Relaxed structures: Pt(111) on LiTaO3(10−10) (lithium niobate structure)

The metal film is strained to fit the substrate, and the learned potential PET-MAD placed it. DFT then relaxed the substrate's upper half and the film's two nearest planes, with the rest of the film rigid.

The substrate's slab alone (12 Li, 36 O and 12 Ta atoms), relaxed in r2SCAN+rVV10:
60
Lattice="-1.7823 4.7951 0 -12.9007 -4.7951 0 0 0 28.3322" pbc="T T F"
O -6.363 -1.895 5.5
O -14.288 -0.325 5.5
Li -4.537 -1.643 6.149
Li -12.741 0.679 6.149
O -10.917 -2.257 6.429
O -5.072 1.772 6.429
O -9.426 0.166 6.499
O -2.361 0.91 6.499
Ta -0.813 -0.091 6.781
Ta -8.908 1.935 6.781
Ta -10.369 -1.19 7.727
Ta -3.961 1.321 7.727
O -8.408 -1.944 7.792
O -2.968 3.173 7.793
O -12.737 -3.861 8.012
O -4.291 -0.567 7.999
O -11.852 0.025 8
O -7.499 1.798 8.011
Li -7.583 -0.162 8.21
Li -1.18 2.362 8.211
O -10.741 -2.365 9.244
O -5.011 1.967 9.244
O -9.138 0.026 9.415
O -2.234 1.204 9.415
Ta -11.43 -4.249 9.463
Li -8.635 -3.21 9.463
Ta -4.98 -1.851 9.463
Li -2.185 -0.812 9.463
O -13.529 -1.327 9.662
O -6.443 -0.639 9.662
Li -11.621 -1.556 10.657
Li -5.149 0.78 10.656
O -12.709 -3.588 10.75
O -3.983 -0.785 10.821
O -11.762 0.39 10.821
O -7.299 1.609 10.75
Ta -8.058 -0.266 10.88
Ta -1.608 2.131 10.88
O -8.452 -2.15 11.056
O -3.136 3.301 11.055
O -13.638 -1.356 12.327
O -6.545 -0.689 12.326
O -9.202 0.367 12.344
O -2.061 0.905 12.345
O -10.87 -2.369 12.43
O -5.109 1.886 12.43
Ta -9.126 -3.37 12.498
Ta -4.444 3.785 12.498
Li -0.186 0.138 13.144
Li -8.283 2.169 13.147
Ta -12.224 -1.64 13.456
Ta -5.66 0.451 13.455
O -8.373 -2.287 13.755
O -3.166 3.457 13.754
O -4.079 -0.512 13.86
O -11.651 0.119 13.859
Li -8.442 -0.429 14.067
Li -2.002 2.006 14.068
O -12.971 -2.921 14.506
O -7.063 0.932 14.506

The substrate's slab alone (12 Li, 36 O and 12 Ta atoms), relaxed in r2SCAN+rVV10:
60
Lattice="-1.7823 4.7951 0 -12.9007 -4.7951 0 0 0 28.3322" pbc="T T F"
O -6.363 -1.895 5.5
O -14.288 -0.325 5.5
Li -4.537 -1.643 6.149
Li -12.741 0.679 6.149
O -10.917 -2.257 6.429
O -5.072 1.772 6.429
O -9.426 0.166 6.499
O -2.361 0.91 6.499
Ta -0.813 -0.091 6.781
Ta -8.908 1.935 6.781
Ta -10.369 -1.19 7.727
Ta -3.961 1.321 7.727
O -8.408 -1.944 7.792
O -2.968 3.173 7.793
O -12.737 -3.861 8.012
O -4.291 -0.567 7.999
O -11.852 0.025 8
O -7.499 1.798 8.011
Li -7.583 -0.162 8.21
Li -1.18 2.362 8.211
O -10.741 -2.365 9.244
O -5.011 1.967 9.244
O -9.138 0.026 9.415
O -2.234 1.204 9.415
Ta -11.43 -4.249 9.463
Li -8.635 -3.21 9.463
Ta -4.98 -1.851 9.463
Li -2.185 -0.812 9.463
O -13.529 -1.327 9.662
O -6.443 -0.639 9.662
Li -11.674 -1.57 10.706
Li -5.192 0.761 10.702
O -12.727 -3.632 10.765
O -3.986 -0.806 10.825
O -11.777 0.404 10.825
O -7.34 1.631 10.765
Ta -8.08 -0.275 10.891
Ta -1.63 2.123 10.891
O -8.395 -2.165 11.079
O -3.101 3.35 11.079
O -13.569 -1.419 12.306
O -6.535 -0.599 12.305
Li -0.165 -0.029 12.294
O -9.207 0.374 12.329
O -2.063 0.898 12.33
Li -8.379 2.31 12.291
Ta -9.159 -3.37 12.56
O -10.934 -2.487 12.559
O -5.217 1.925 12.55
Ta -4.467 3.762 12.56
Ta -12.238 -1.608 13.565
Ta -5.648 0.413 13.561
O -8.404 -2.233 13.729
O -3.15 3.402 13.729
O -4.016 -0.463 13.916
O -11.562 0.115 13.915
Li -8.424 -0.396 14.187
Li -1.97 1.998 14.19
O -13.037 -2.606 14.806
O -6.907 0.662 14.797

The strained film alone (40 Pt atoms), relaxed in r2SCAN+rVV10:
40
Lattice="-1.7823 4.7951 0 -12.9007 -4.7951 0 0 0 28.3322" pbc="T T F"
Pt -10.679 -2.987 17.288
Pt -8.099 -2.028 17.288
Pt -12.861 -1.069 17.288
Pt -5.519 -1.069 17.288
Pt -10.28 -0.11 17.288
Pt -2.939 -0.11 17.288
Pt -7.7 0.849 17.288
Pt -0.359 0.849 17.288
Pt -5.12 1.808 17.288
Pt -2.54 2.767 17.288
Pt -11.24 -1.476 19.47
Pt -8.66 -0.517 19.47
Pt -13.421 0.442 19.47
Pt -6.08 0.442 19.47
Pt -10.841 1.401 19.47
Pt -3.5 1.401 19.47
Pt -8.261 2.36 19.47
Pt -0.919 2.36 19.47
Pt -5.681 3.319 19.47
Pt -3.101 4.278 19.47
Pt -12.209 -2.814 21.61
Pt -9.629 -1.855 21.61
Pt -7.049 -0.896 21.61
Pt -11.81 0.063 21.61
Pt -4.468 0.063 21.61
Pt -9.23 1.022 21.61
Pt -1.888 1.022 21.61
Pt -6.65 1.981 21.61
Pt -4.07 2.94 21.61
Pt -1.489 3.899 21.61
Pt -10.622 -3.134 23.876
Pt -8.042 -2.175 23.876
Pt -12.803 -1.216 23.876
Pt -5.461 -1.216 23.876
Pt -10.223 -0.257 23.876
Pt -2.881 -0.257 23.876
Pt -7.643 0.702 23.876
Pt -0.301 0.702 23.876
Pt -5.063 1.661 23.876
Pt -2.482 2.62 23.876
